Relaxed crystal structures

Bi2MgFeO6 (R3), relaxed in r2SCAN+U:
{"group": "R3", "cell": {"a": 5.548, "c": 14.129}, "sites": [["Bi", "3a", 0, 0, 0], ["Bi", "3a", 0, 0, 0.4942], ["Mg", "3a", 0, 0, 0.2157], ["Fe", "3a", 0, 0, 0.7158], ["O", "9b", 0.0716, 0.3603, 0.2824], ["O", "9b", 0.092, 0.7423, 0.7796]]}

FePt3O6 (Cmmm), relaxed in r2SCAN+U:
{"group": "Cmmm", "cell": {"a": 7.116, "b": 10.001, "c": 3.171}, "sites": [["Pt", "4e", 0.25, 0.25, 0], ["Pt", "2d", 0, 0, 0.5], ["Fe", "2c", 0.5, 0, 0.5], ["O", "8q", 0.2115, 0.1276, 0.5], ["O", "4i", 0, 0.3491, 0]]}

FePdPt2O6 (Cmmm), relaxed in r2SCAN+U:
{"group": "Cmmm", "cell": {"a": 7.101, "b": 10.016, "c": 3.155}, "sites": [["Pt", "4e", 0.25, 0.25, 0], ["Pd", "2d", 0, 0, 0.5], ["Fe", "2c", 0.5, 0, 0.5], ["O", "8q", 0.2113, 0.128, 0.5], ["O", "4i", 0, 0.349, 0]]}

FePdSn2O6 (Cmmm), relaxed in r2SCAN+U:
{"group": "Cmmm", "cell": {"a": 7.435, "b": 10.218, "c": 3.191}, "sites": [["Sn", "4e", 0.25, 0.25, 0], ["Pd", "2d", 0, 0, 0.5], ["Fe", "2c", 0.5, 0, 0.5], ["O", "8q", 0.1974, 0.1291, 0.5], ["O", "4i", 0, 0.3485, 0]]}

AgFePt2O6 (Cmmm), relaxed in r2SCAN+U:
{"group": "Cmmm", "cell": {"a": 7.23, "b": 10.15, "c": 3.155}, "sites": [["Pt", "4e", 0.25, 0.25, 0], ["Ag", "2d", 0, 0, 0.5], ["Fe", "2c", 0.5, 0, 0.5], ["O", "8q", 0.222, 0.1293, 0.5], ["O", "4i", 0, 0.345, 0]]}

FePdIr2O6 (Cmmm), relaxed in r2SCAN+U:
{"group": "Cmmm", "cell": {"a": 7.068, "b": 10.021, "c": 3.161}, "sites": [["Ir", "4e", 0.25, 0.25, 0], ["Pd", "2d", 0, 0, 0.5], ["Fe", "2c", 0.5, 0, 0.5], ["O", "8q", 0.2054, 0.1327, 0.5], ["O", "4i", 0, 0.3475, 0]]}

FePt2AuO6 (Cmmm), relaxed in r2SCAN+U:
{"group": "Cmmm", "cell": {"a": 7.218, "b": 10.163, "c": 3.181}, "sites": [["Pt", "4e", 0.25, 0.25, 0], ["Au", "2d", 0, 0, 0.5], ["Fe", "2c", 0.5, 0, 0.5], ["O", "8q", 0.2194, 0.1296, 0.5], ["O", "4i", 0, 0.346, 0]]}

HgFePt2O6 (Cmmm), relaxed in r2SCAN+U:
{"group": "Cmmm", "cell": {"a": 7.395, "b": 10.216, "c": 3.174}, "sites": [["Pt", "4e", 0.25, 0.25, 0], ["Hg", "2d", 0, 0, 0.5], ["Fe", "2c", 0.5, 0, 0.5], ["O", "8q", 0.2334, 0.1296, 0.5], ["O", "4i", 0, 0.3397, 0]]}
